Relaxed point defects in Ge4Se9 (Pca21)

Each is one defect in a periodic cell, named by the atoms that it adds and removes. Nearby atoms may have rearranged, and its site needn't be the most stable one. Unless it was free, the lattice is the bulk crystal's, which may come from another functional.

Y in place of one Ge atom (Ge31Se72Y, charge +1), loosely relaxed in r2SCAN+rVV10:
104
Lattice="0 7.0297 -12.094 0 -7.0297 -12.094 -17.8417 0 0" pbc="T T T"
Se -12.807 0.508 -20.583
Se -3.666 -0.354 -20.522
Se -6.939 1.366 -20.269
Se -15.908 -1.099 -20.194
Se -0.146 -2.239 -20.121
Ge -11.957 -1.25 -19.253
Ge -2.964 1.36 -19.054
Ge -12.943 2.237 -18.958
Ge -3.958 -2.097 -18.939
Se -9.691 -1.108 -18.615
Se -6.251 -2.286 -18.415
Se -15.223 2.524 -18.395
Se -0.74 1.191 -18.269
Ge -15.233 -2.208 -18.207
Ge -9.653 1.251 -18.249
Ge -6.333 2.3 -18.169
Ge -0.699 -1.189 -18.056
Se -13.211 -1.427 -17.271
Se -4.374 1.421 -17.18
Se -11.541 2.073 -17.071
Se -2.629 -2.039 -16.98
Se -7.99 1.645 -16.601
Se -16.838 -1.755 -16.504
Se -13.898 3.541 -14.942
Se -14.266 0.14 -14.579
Se -5.783 -3.717 -14.391
Se -14.615 -3.571 -14.368
Se -5.007 -0.307 -14.421
Se -5.694 3.268 -14.412
Se -10.751 5.508 -14.412
Se -17.716 2.006 -14.33
Se -10.89 -1.432 -14.195
Se -2.149 1.214 -14.228
Se -8.591 4.575 -14.203
Se -8.728 -2.415 -14.145
Se -17.677 -5.008 -13.96
Y -15.99 4.549 -13.458
Ge -13.687 1.99 -13.233
Ge -14.833 -1.578 -13.063
Ge -5.943 -5.648 -13.011
Ge -5.925 1.369 -13.013
Ge -4.884 -2.121 -12.877
Ge -4.906 4.898 -12.861
Ge -13.883 -5.009 -12.622
Se -8.2 1.131 -12.459
Se -8.209 -5.907 -12.412
Se -2.612 -2.369 -12.368
Ge -11.475 4.571 -12.361
Se -2.618 4.663 -12.296
Se -17.023 -1.322 -12.157
Ge -17.161 1.036 -12.224
Se -11.582 2.18 -12.155
Ge -8.186 5.78 -12.168
Se -11.603 -4.773 -12.055
Ge -11.495 -2.381 -12.106
Ge -8.184 -1.235 -12.134
Ge -2.636 2.285 -12.131
Ge -2.633 -4.73 -12.011
Ge -17.199 -5.903 -11.79
Se -13.62 5.595 -11.736
Se -15.329 2.382 -11.462
Se -17.322 5.858 -11.485
Se -13.477 -1.485 -11.161
Se -4.595 1.5 -11.074
Se -4.664 -5.456 -11.048
Se -6.266 -2 -10.967
Se -6.3 4.99 -10.959
Se -15.29 -4.891 -10.751
Se -9.945 5.246 -10.668
Se -0.909 1.687 -10.6
Se -9.85 -1.737 -10.525
Se -0.996 -4.998 -10.325
Se -12.252 3.937 -8.623
Se -12.643 0.48 -8.535
Se -12.122 -3.141 -8.358
Se -3.094 3.254 -8.306
Se -3.181 -3.693 -8.246
Se -3.725 -0.341 -8.23
Se -8.946 2.357 -8.201
Se -9.043 -4.585 -8.13
Se -6.858 1.256 -8.106
Se -15.953 -1.055 -7.955
Se -0.167 -2.22 -7.828
Ge -11.907 -1.195 -7.033
Ge -12.946 2.291 -7.043
Ge -2.959 1.406 -6.837
Ge -4.005 -2.119 -6.669
Se -15.21 2.447 -6.405
Se -9.675 -1.029 -6.313
Ge -9.626 1.35 -6.153
Se -6.277 -2.333 -6.086
Ge -6.297 2.37 -6.07
Ge -15.176 -2.14 -6
Se -0.75 1.215 -5.999
Ge -0.761 -1.149 -5.776
Se -13.253 -1.123 -5.098
Se -11.535 2.326 -5.147
Se -4.346 1.61 -4.965
Se -2.648 -2.081 -4.709
Se -7.998 1.843 -4.502
Se -16.746 -1.52 -4.263
Se -5.09 -0.333 -2.312
Se -2.012 1.075 -1.867
Se -13.999 -0.183 -1.621

Y in place of one Ge atom (Ge31Se72Y, charge +3), relaxed in r2SCAN+rVV10:
104
Lattice="0 7.0297 -12.094 0 -7.0297 -12.094 -17.8417 0 0" pbc="T T T"
Se -16.243 -1.327 -20.731
Se -3.939 -0.283 -20.608
Se -12.771 0.647 -20.562
Se -7.017 1.248 -20.264
Ge -12.049 -1.149 -19.248
Ge -3.058 1.408 -19.195
Ge -4.173 -2.043 -19.039
Ge -12.98 2.277 -18.828
Ge -15.465 -2.359 -18.669
Se -6.457 -2.309 -18.616
Se -0.777 1.113 -18.625
Ge -0.932 -1.232 -18.352
Se -9.873 -1.128 -18.381
Ge -6.35 2.252 -18.204
Ge -9.676 1.26 -18.137
Se -15.2 2.475 -18.065
Se -13.615 -1.451 -17.511
Se -4.332 1.483 -17.231
Se -2.79 -1.98 -17.124
Se -11.556 2.121 -16.961
Se -17.015 -1.928 -16.941
Se -7.936 1.564 -16.565
Se -13.926 0.184 -14.554
Se -4.966 -0.387 -14.46
Se -5.703 -3.702 -14.414
Se -5.512 3.269 -14.441
Se -14.456 -3.611 -14.338
Se -1.948 -5.687 -14.21
Se -10.812 -1.453 -14.178
Se -1.603 1.515 -14.182
Se -17.785 -4.433 -14.079
Se -8.629 -2.378 -14.07
Se -8.728 4.497 -14.144
Se -10.93 5.363 -14.129
Se -17.198 2.555 -14.03
Se -14.54 3.734 -13.81
Ge -14.701 -1.556 -13.155
Ge -5.925 -5.683 -13.14
Ge -5.683 1.353 -13.043
Ge -13.575 1.832 -12.877
Ge -4.767 4.947 -12.932
Se -16.399 6.472 -12.944
Ge -4.83 -2.125 -12.849
Se -17.056 -1.306 -12.723
Se -8.187 -5.971 -12.539
Ge -13.834 -4.865 -12.4
Se -7.929 1.189 -12.312
Se -2.57 -2.4 -12.201
Ge -16.943 0.989 -12.22
Ge -2.35 2.469 -12.166
Se -2.495 4.839 -12.199
Ge -8.094 5.736 -12.188
Ge -2.679 -4.779 -12.125
Ge -11.397 -2.36 -12.071
Ge -8.079 -1.184 -12.064
Ge -17.138 -5.403 -11.996
Se -11.369 2.019 -12.048
Ge -11.33 4.407 -11.993
Se -11.544 -4.779 -11.915
Y -16.038 4.077 -11.34
Se -4.685 -5.53 -11.154
Se -13.446 -1.56 -11.161
Se -4.236 1.459 -11.168
Se -6.172 4.951 -11.043
Se -6.18 -2.022 -10.922
Se -14.956 1.482 -10.893
Se -13.297 5.294 -10.751
Se -15.412 -4.536 -10.664
Se -0.52 2.027 -10.581
Se -1.096 -5.628 -10.53
Se -9.798 -1.64 -10.477
Se -9.668 5.187 -10.5
Se -12.209 4.015 -8.724
Se -12.444 0.404 -8.521
Se -3.209 -3.658 -8.408
Se -3.211 3.313 -8.387
Se -0.623 4.615 -8.355
Se -3.874 -0.296 -8.33
Se -12.198 -3.081 -8.217
Se -9.015 2.17 -8.248
Se -9.096 -4.655 -8.065
Se -6.895 1.143 -8.12
Se -0.233 -2.268 -8.043
Se -15.951 -1.225 -8.042
Ge -13.041 2.217 -7.183
Ge -3.052 1.415 -6.923
Se -15.363 2.305 -6.885
Ge -4.118 -2.125 -6.817
Ge -11.986 -1.206 -6.805
Se -6.397 -2.39 -6.288
Se -0.837 1.188 -6.152
Ge -9.7 1.352 -6.127
Ge -6.39 2.365 -6.133
Ge -15.328 -2.173 -5.953
Ge -0.839 -1.199 -5.987
Se -9.822 -1.011 -5.909
Se -11.627 2.568 -5.337
Se -13.458 -1.092 -4.974
Se -4.411 1.688 -5.034
Se -2.746 -2.071 -4.897
Se -8.078 1.947 -4.511
Se -17.014 -1.668 -4.368
Se -4.983 -0.336 -2.428
Se -14.041 -0.2 -0.976

Y in place of one Ge atom (Ge31Se72Y, atomic moments summing to 0.6 μB), loosely relaxed in r2SCAN+rVV10:
104
Lattice="0 7.0297 -12.094 0 -7.0297 -12.094 -17.8417 0 0" pbc="T T T"
Se -3.728 -0.393 -20.513
Se -12.75 0.374 -20.455
Se -15.848 -1.232 -20.163
Se -6.947 1.224 -20.23
Se -9.053 2.314 -20.193
Se -0.1 -2.335 -20.119
Ge -11.913 -1.345 -19.063
Ge -2.963 1.335 -19.092
Ge -3.988 -2.155 -18.94
Ge -12.942 2.154 -18.892
Se -9.657 -1.155 -18.405
Se -6.256 -2.363 -18.321
Se -0.74 1.131 -18.326
Se -15.201 2.397 -18.268
Ge -9.64 1.217 -18.151
Ge -6.305 2.261 -18.187
Ge -15.199 -2.274 -18.122
Ge -0.706 -1.237 -18.089
Se -4.322 1.457 -17.183
Se -13.216 -1.492 -17.111
Se -2.627 -2.111 -17.004
Se -11.536 2.055 -16.997
Se -7.956 1.717 -16.565
Se -16.819 -1.616 -16.495
Se -0.432 -4.082 -14.961
Se -5.33 -0.39 -14.526
Se -5.76 -3.819 -14.426
Se -14.107 0.268 -14.363
Se -5.8 3.256 -14.431
Se -14.567 3.708 -14.43
Se -1.909 -5.734 -14.201
Se -14.78 -3.385 -14.23
Se -1.936 1.166 -14.181
Se -17.653 2.199 -14.172
Se -8.816 -2.278 -14.123
Se -10.925 -1.203 -14.106
Se -8.77 4.766 -14.124
Se -10.896 5.794 -14.124
Ge -5.975 1.34 -13.058
Ge -5.888 -5.694 -12.986
Y -16.922 -5.614 -13.004
Ge -4.984 -2.128 -12.955
Ge -14.963 5.536 -12.963
Ge -14.885 -1.417 -12.896
Ge -13.821 2.093 -12.864
Ge -4.939 4.859 -12.899
Ge -13.752 -4.934 -12.645
Se -2.685 -2.221 -12.488
Se -11.417 -4.701 -12.435
Se -2.645 4.654 -12.402
Se -11.546 2.323 -12.29
Se -17.167 5.736 -12.345
Se -8.096 -5.872 -12.151
Se -8.179 1.158 -12.233
Ge -2.593 2.272 -12.179
Ge -2.536 -4.571 -12.15
Ge -11.503 -2.322 -12.088
Se -17.093 -1.166 -12.115
Ge -8.212 -1.22 -12.065
Ge -17.109 1.22 -12.057
Ge -11.54 4.709 -12.111
Ge -8.188 5.808 -12.045
Se -4.562 1.428 -11.183
Se -4.456 -5.522 -11.134
Se -13.5 5.562 -11.113
Se -6.292 -2.106 -10.994
Se -13.474 -1.557 -11.029
Se -15.2 2.09 -10.951
Se -6.277 4.904 -10.957
Se -15.143 -5.028 -10.837
Se -0.712 -4.977 -10.794
Se -9.865 -1.751 -10.46
Se -0.968 1.789 -10.516
Se -9.887 5.264 -10.486
Se -3.093 -3.769 -8.368
Se -3.795 -0.411 -8.437
Se -12.689 0.393 -8.38
Se -3.212 3.246 -8.391
Se -12.093 -3.265 -8.323
Se -12.132 3.769 -8.344
Se -0.091 -2.361 -8.077
Se -15.846 -1.236 -8.087
Se -6.941 1.246 -8.113
Se -9.049 2.325 -8.081
Ge -11.909 -1.335 -6.961
Ge -3 1.317 -7.034
Ge -3.995 -2.175 -6.857
Ge -12.929 2.149 -6.799
Se -0.739 1.13 -6.396
Se -6.272 -2.387 -6.28
Se -9.658 -1.147 -6.285
Se -15.199 2.371 -6.176
Ge -0.709 -1.233 -6.062
Ge -6.295 2.28 -6.068
Ge -15.214 -2.245 -6.028
Ge -9.629 1.224 -6.042
Se -4.313 1.433 -5.087
Se -13.244 -1.405 -5.03
Se -2.626 -2.053 -4.933
Se -11.526 2.079 -4.903
Se -7.949 1.73 -4.451
Se -16.893 -1.704 -4.427
Se -5.233 -0.4 -2.351
Se -14.36 0.417 -2.231

Y in place of one Ge atom (Ge31Se72Y, charge +2, atomic moments summing to 0.6 μB), relaxed in r2SCAN+rVV10:
104
Lattice="0 7.0297 -12.094 0 -7.0297 -12.094 -17.8417 0 0" pbc="T T T"
Se -3.653 -0.362 -20.531
Se -12.814 0.505 -20.546
Se -6.929 1.347 -20.284
Se -15.898 -1.106 -20.187
Se -0.136 -2.243 -20.12
Ge -11.956 -1.263 -19.234
Ge -2.952 1.357 -19.064
Ge -3.951 -2.1 -18.943
Ge -12.934 2.242 -18.928
Se -9.685 -1.129 -18.619
Se -6.242 -2.288 -18.416
Ge -9.628 1.226 -18.254
Se -0.725 1.187 -18.29
Se -15.192 2.512 -18.254
Ge -15.231 -2.215 -18.195
Ge -6.309 2.291 -18.189
Ge -0.697 -1.19 -18.054
Se -13.203 -1.455 -17.25
Se -4.358 1.415 -17.189
Se -11.503 2.069 -17.065
Se -2.627 -2.04 -16.979
Se -7.958 1.62 -16.614
Se -16.834 -1.75 -16.497
Se -13.792 3.567 -14.901
Se -14.225 0.165 -14.593
Se -10.866 5.283 -14.456
Se -5.768 -3.694 -14.403
Se -14.609 -3.566 -14.376
Se -4.961 -0.279 -14.4
Se -5.709 3.275 -14.433
Se -17.73 2.024 -14.337
Se -8.628 4.627 -14.256
Se -10.874 -1.416 -14.209
Se -2.177 1.212 -14.222
Se -8.711 -2.393 -14.147
Se -17.671 -5.004 -13.976
Y -16.005 4.542 -13.497
Ge -13.666 1.972 -13.192
Ge -14.841 -1.562 -13.089
Ge -5.939 -5.634 -13.04
Ge -5.92 1.391 -13.008
Ge -4.874 -2.11 -12.866
Ge -4.925 4.903 -12.884
Ge -13.867 -4.989 -12.621
Se -8.223 -5.88 -12.468
Se -8.193 1.146 -12.458
Se -2.607 -2.371 -12.342
Ge -11.527 4.543 -12.267
Se -2.64 4.678 -12.305
Se -17.038 -1.322 -12.208
Ge -17.183 1.038 -12.241
Ge -8.22 5.822 -12.172
Ge -11.489 -2.349 -12.116
Ge -8.177 -1.224 -12.128
Ge -2.649 2.296 -12.126
Se -11.593 -4.749 -12.045
Ge -2.635 -4.735 -12.015
Se -11.603 2.167 -12.028
Ge -17.198 -5.896 -11.802
Se -13.683 5.583 -11.706
Se -15.35 2.393 -11.484
Se -17.302 5.854 -11.506
Se -13.481 -1.451 -11.187
Se -4.67 -5.483 -11.068
Se -4.617 1.551 -11.056
Se -6.26 -1.982 -10.96
Se -6.354 4.972 -10.995
Se -15.289 -4.887 -10.76
Se -9.984 5.345 -10.665
Se -0.917 1.69 -10.605
Se -9.85 -1.716 -10.524
Se -1.001 -5.026 -10.327
Se -12.261 3.938 -8.62
Se -12.638 0.476 -8.52
Se -3.176 -3.702 -8.262
Se -12.167 -3.127 -8.341
Se -3.726 -0.347 -8.251
Se -3.082 3.256 -8.312
Se -8.954 2.343 -8.2
Se -9.035 -4.613 -8.14
Se -6.861 1.253 -8.112
Se -15.935 -1.099 -7.943
Se -0.145 -2.267 -7.811
Ge -11.906 -1.191 -7.009
Ge -12.946 2.29 -7.033
Ge -2.959 1.398 -6.856
Ge -3.999 -2.123 -6.689
Se -15.212 2.442 -6.401
Se -9.672 -1.039 -6.295
Se -6.275 -2.342 -6.117
Ge -9.621 1.344 -6.145
Ge -6.29 2.369 -6.08
Ge -15.169 -2.138 -5.963
Se -0.746 1.2 -6.029
Ge -0.764 -1.16 -5.786
Se -13.263 -1.073 -5.075
Se -11.53 2.321 -5.138
Se -4.343 1.593 -4.979
Se -2.654 -2.084 -4.722
Se -7.989 1.848 -4.504
Se -16.747 -1.489 -4.25
Se -5.143 -0.343 -2.346
Se -2 1.082 -1.876
Se -13.975 -0.186 -1.596

Ta in place of one Se atom (Ge32Se71Ta, charge -1), relaxed in r2SCAN+rVV10:
104
Lattice="0 7.0297 -12.094 0 -7.0297 -12.094 -17.8417 0 0" pbc="T T T"
Se -12.161 0.44 -20.548
Se -4.032 -0.481 -20.402
Se -15.644 -0.274 -20.141
Se -6.842 1.15 -20.15
Se -8.956 2.205 -20.143
Se -0.699 0.5 -19.254
Ge -11.785 -1.41 -19.161
Ge -3.003 1.254 -19.172
Ge -13.253 1.862 -18.916
Ge -3.96 -2.247 -18.765
Ta -16.187 1.878 -18.77
Se -6.316 -2.604 -18.572
Ge -15.35 -1.976 -18.462
Se -9.624 -1.261 -18.212
Ge -9.637 1.127 -18.126
Ge -6.237 2.214 -18.098
Se -13.28 -1.565 -17.328
Se -17.3 -2.45 -17.247
Se -4.177 1.509 -17.128
Se -11.56 2.072 -17.147
Ge -0.756 -0.412 -16.864
Se -2.875 -2.031 -16.741
Se -16.29 1.127 -16.585
Se -7.937 1.673 -16.523
Se -14.761 -3.22 -14.585
Se -5.706 -3.783 -14.539
Se -5.16 -0.302 -14.421
Se -13.688 0.386 -14.439
Se -14.768 3.746 -14.351
Se -17.742 -4.691 -14.294
Se -5.775 3.251 -14.332
Se -10.887 -1.114 -14.159
Se -8.806 -2.271 -14.136
Se -2.053 1.446 -14.079
Se -8.879 4.771 -14.118
Se -0.023 2.664 -13.99
Ge -14.833 -1.286 -13.205
Ge -5.938 -5.657 -13.122
Ge -13.855 -4.816 -13.064
Ge -4.958 -2.161 -12.973
Ge -14.886 5.736 -13.048
Ge -5.959 1.347 -12.929
Ge -13.771 2.177 -12.868
Se -17.135 -0.969 -12.778
Ge -4.972 4.91 -12.83
Se -11.579 -4.605 -12.501
Se -17.152 5.948 -12.451
Se -8.175 -5.783 -12.39
Se -2.676 -2.355 -12.408
Ge -17.141 -5.743 -12.234
Ge -2.625 -4.732 -12.242
Ge -11.569 -2.238 -12.163
Se -8.192 1.127 -12.197
Se -11.532 2.528 -12.247
Ge -8.242 -1.258 -12.059
Ge -17.145 1.341 -12.135
Se -2.721 4.759 -12.133
Ge -11.598 4.914 -12.07
Ge -8.25 5.913 -12.122
Ge -2.667 2.373 -11.969
Se -4.568 -5.589 -11.209
Se -13.621 -1.533 -11.205
Se -15.225 -4.892 -11.141
Se -13.602 5.689 -11.083
Se -6.303 -2.16 -11.026
Se -4.659 1.568 -10.976
Se -15.186 2.005 -10.981
Se -6.395 5.028 -10.951
Se -0.957 -5.222 -10.629
Se -9.945 -1.781 -10.488
Se -0.94 1.722 -10.458
Se -9.929 5.539 -10.502
Se -3.75 -0.504 -8.467
Se -11.776 3.707 -8.499
Se -3.305 -3.871 -8.447
Se -12.524 -3.314 -8.4
Se -12.905 0.234 -8.399
Se -2.952 3.282 -8.251
Se -15.429 -2.765 -8.177
Se -6.987 0.933 -8.15
Se -9.045 2.138 -8.202
Se -17.794 -3.114 -7.6
Ge -2.983 1.248 -7.073
Ge -12.935 2.201 -7.093
Se -15.223 2.755 -7.094
Ge -12.079 -1.478 -6.975
Ge -3.952 -2.239 -6.855
Se -0.709 0.902 -6.525
Se -9.783 -1.294 -6.413
Se -6.209 -2.424 -6.176
Ge -9.732 1.083 -6.161
Ge -6.352 2.076 -6.16
Ge -0.562 -1.378 -5.924
Ge -15.219 -2.869 -5.661
Se -4.342 1.299 -5.149
Se -11.678 1.979 -5.088
Se -2.53 -2.219 -4.928
Se -13.166 -1.855 -4.937
Se -16.541 -1.169 -4.562
Se -8.046 1.558 -4.549
Se -5.221 -0.426 -2.386
Se -14.027 0.355 -2.442
Se -1.992 1.222 -2.174
Se -10.966 -1.135 -2.058

Ta in place of one Se atom (Ge32Se71Ta, charge +1), loosely relaxed in r2SCAN+rVV10:
104
Lattice="0 7.0297 -12.094 0 -7.0297 -12.094 -17.8417 0 0" pbc="T T T"
Se -12.334 0.277 -20.504
Se -3.82 -0.548 -20.377
Se -17.576 0.396 -20.356
Se -15.24 -0.197 -20.275
Se -9.021 2.135 -20.166
Se -6.892 1.114 -20.119
Ta -16.022 2.056 -19.137
Ge -11.726 -1.496 -19.049
Ge -2.942 1.071 -18.914
Ge -13.157 1.942 -18.922
Ge -3.87 -2.261 -18.701
Ge -15.19 -2.09 -18.405
Se -6.16 -2.567 -18.165
Se -9.552 -1.265 -18.202
Ge -9.648 1.127 -18.093
Ge -6.279 2.213 -18.09
Ge -0.85 -0.145 -17.941
Se -17.393 -2.184 -17.597
Se -13.224 -1.561 -17.209
Se -11.615 1.968 -17.078
Se -4.321 1.401 -17.025
Se -17.159 1.581 -17.022
Se -2.543 -1.772 -16.803
Se -8.004 1.784 -16.501
Se -14.882 -3.164 -14.585
Se -5.823 -3.79 -14.456
Se -14.18 0.432 -14.493
Se -0.014 -4.668 -14.386
Se -5.332 -0.296 -14.388
Se -14.918 3.778 -14.364
Se -5.811 3.277 -14.29
Se -8.867 -2.193 -14.167
Se -10.956 -1.076 -14.186
Se -8.834 4.781 -14.126
Se -2.085 1.312 -13.97
Se -0.027 2.481 -13.86
Ge -13.916 -4.786 -13.132
Ge -14.998 -1.305 -13.109
Ge -14.956 5.786 -13.089
Ge -6.005 -5.64 -12.986
Ge -5.066 -2.13 -12.931
Ge -6.039 1.38 -12.885
Ge -13.936 2.181 -12.895
Ge -4.986 4.911 -12.773
Se -11.642 -4.587 -12.573
Se -2.768 -2.277 -12.466
Se -11.647 2.431 -12.404
Se -17.209 6.017 -12.436
Se -8.239 -5.823 -12.26
Ge -17.21 -5.668 -12.319
Ge -2.725 -4.643 -12.281
Se -17.21 -1.097 -12.321
Ge -11.613 -2.225 -12.21
Ge -11.613 4.814 -12.153
Ge -8.307 -1.207 -12.06
Se -8.271 1.177 -12.145
Se -2.726 4.698 -12.138
Ge -8.264 5.863 -12.075
Ge -17.206 1.259 -11.93
Ge -2.709 2.318 -11.912
Se -15.284 -4.839 -11.212
Se -13.608 -1.433 -11.217
Se -13.608 5.637 -11.17
Se -4.598 -5.479 -11.105
Se -6.405 -2.127 -10.986
Se -4.708 1.509 -10.946
Se -15.221 2.064 -10.915
Se -6.396 5.015 -10.887
Se -0.981 -5.004 -10.728
Se -10.009 -1.79 -10.518
Se -9.966 5.326 -10.519
Se -1.031 1.726 -10.32
Se -3.642 -0.646 -8.476
Se -12.309 -3.356 -8.378
Se -12.807 0.201 -8.359
Se -11.822 3.669 -8.423
Se -2.961 -4.052 -8.24
Se -15.246 -2.691 -8.166
Se -3.024 3.203 -8.185
Se -6.91 1.051 -8.067
Se -8.989 2.185 -8.106
Se -17.667 -2.992 -7.882
Ge -2.982 1.134 -7.052
Ge -12.85 2.107 -6.973
Ge -11.964 -1.498 -6.933
Se -15.159 2.641 -6.898
Ge -3.837 -2.341 -6.818
Se -0.681 0.859 -6.562
Se -9.682 -1.293 -6.362
Se -6.118 -2.448 -6.225
Ge -9.64 1.084 -6.082
Ge -0.512 -1.431 -6.013
Ge -6.265 2.08 -6.023
Ge -15.139 -2.877 -5.56
Se -4.27 1.179 -5.083
Se -11.595 1.941 -4.98
Se -2.405 -2.284 -4.904
Se -13.077 -1.88 -4.895
Se -16.5 -1.159 -4.633
Se -7.982 1.551 -4.449
Se -14.102 0.382 -2.498
Se -5.222 -0.372 -2.269
Se -2.097 1.231 -2.175
Se -10.922 -1.131 -2.061

Ta in place of one Se atom (Ge32Se71Ta, charge +3), loosely relaxed in r2SCAN+rVV10:
104
Lattice="0 7.0297 -12.094 0 -7.0297 -12.094 -17.8417 0 0" pbc="T T T"
Se -3.736 -0.543 -20.57
Se -12.835 0.286 -20.437
Se -6.972 1.1 -20.269
Se -15.841 -1.329 -20.222
Se -9.067 2.193 -20.172
Ge -11.924 -1.521 -19.165
Ge -2.967 1.171 -19.131
Ge -3.969 -2.28 -18.966
Ge -12.881 1.953 -18.751
Se -6.265 -2.514 -18.511
Se -9.656 -1.35 -18.547
Se -0.729 1.013 -18.43
Ge -15.22 -2.359 -18.171
Ge -0.701 -1.354 -18.173
Ge -9.585 0.999 -18.171
Ge -6.304 2.084 -18.208
Se -15.172 2.379 -17.815
Se -13.19 -1.619 -17.193
Se -4.335 1.25 -17.225
Se -2.611 -2.188 -17.035
Se -11.439 1.82 -16.916
Se -16.869 -1.792 -16.563
Se -7.904 1.454 -16.569
Ta -15.298 3.16 -15.086
Se -14.404 0.849 -14.915
Se -14.557 -2.973 -14.42
Se -5.867 3.358 -14.405
Se -5.543 -3.552 -14.345
Se -10.682 -1.283 -14.264
Se -1.972 -5.577 -14.174
Se -8.554 -2.309 -14.159
Se -4.784 -0.133 -14.16
Se -8.807 4.956 -14.245
Se -17.727 -4.474 -14.072
Se -2.679 0.896 -14.023
Se -17.404 2.844 -14.011
Ge -15.03 5.704 -13.733
Ge -14.741 -0.95 -13.199
Ge -5.903 -5.534 -13.036
Ge -13.858 -4.704 -12.894
Ge -4.996 5.011 -12.912
Ge -6.053 1.613 -12.845
Se -11.69 2.622 -12.768
Se -17.05 -0.869 -12.702
Ge -14.043 3.063 -12.686
Ge -4.723 -2.119 -12.638
Se -17.111 6.015 -12.596
Se -8.292 1.145 -12.45
Se -2.697 4.638 -12.45
Se -8.177 -5.643 -12.432
Ge -11.498 4.966 -12.401
Ge -11.452 -2.163 -12.197
Ge -8.262 6.045 -12.178
Ge -17.109 -5.721 -12.132
Se -11.647 -4.526 -12.096
Ge -8.129 -1.224 -12.07
Ge -2.578 -4.76 -12.026
Se -2.494 -2.347 -11.991
Ge -17.056 1.391 -12.049
Ge -2.828 2.305 -12.033
Se -13.746 5.362 -11.602
Se -13.257 -0.828 -11.384
Se -4.617 -5.491 -11.075
Se -15.21 -4.895 -10.985
Se -6.407 5.121 -11.016
Se -4.804 1.776 -10.863
Se -6.224 -1.923 -10.84
Se -15.15 2.01 -10.828
Se -10.05 5.637 -10.655
Se -1.003 1.832 -10.578
Se -0.938 -5.467 -10.471
Se -9.831 -1.733 -10.512
Se -12.137 3.586 -8.457
Se -3.117 -3.89 -8.346
Se -3.741 -0.509 -8.313
Se -3 3.087 -8.293
Se -12.223 -3.354 -8.145
Se -15.889 -1.353 -8.069
Se -12.796 0.068 -8.073
Se -9.051 2.04 -8.071
Se -0.083 4.569 -8.101
Se -6.951 0.947 -8.028
Se -0.081 -2.58 -7.939
Ge -2.924 1.186 -6.887
Ge -4.011 -2.331 -6.801
Ge -12.922 2.073 -6.787
Ge -11.831 -1.553 -6.644
Se -6.282 -2.552 -6.238
Se -15.2 2.287 -6.247
Se -0.683 0.899 -6.134
Ge -6.284 2.153 -6.08
Ge -15.151 -2.239 -6.02
Se -9.609 -1.278 -5.999
Ge -0.786 -1.47 -5.944
Ge -9.613 1.137 -5.939
Se -4.304 1.412 -5.013
Se -11.516 2.071 -4.89
Se -2.671 -2.308 -4.828
Se -13.278 -1.688 -4.686
Se -7.907 1.706 -4.4
Se -16.754 -1.744 -4.305
Se -14.024 0.676 -2.521
Se -5.128 -0.239 -2.367
Se -10.865 -0.88 -2.261
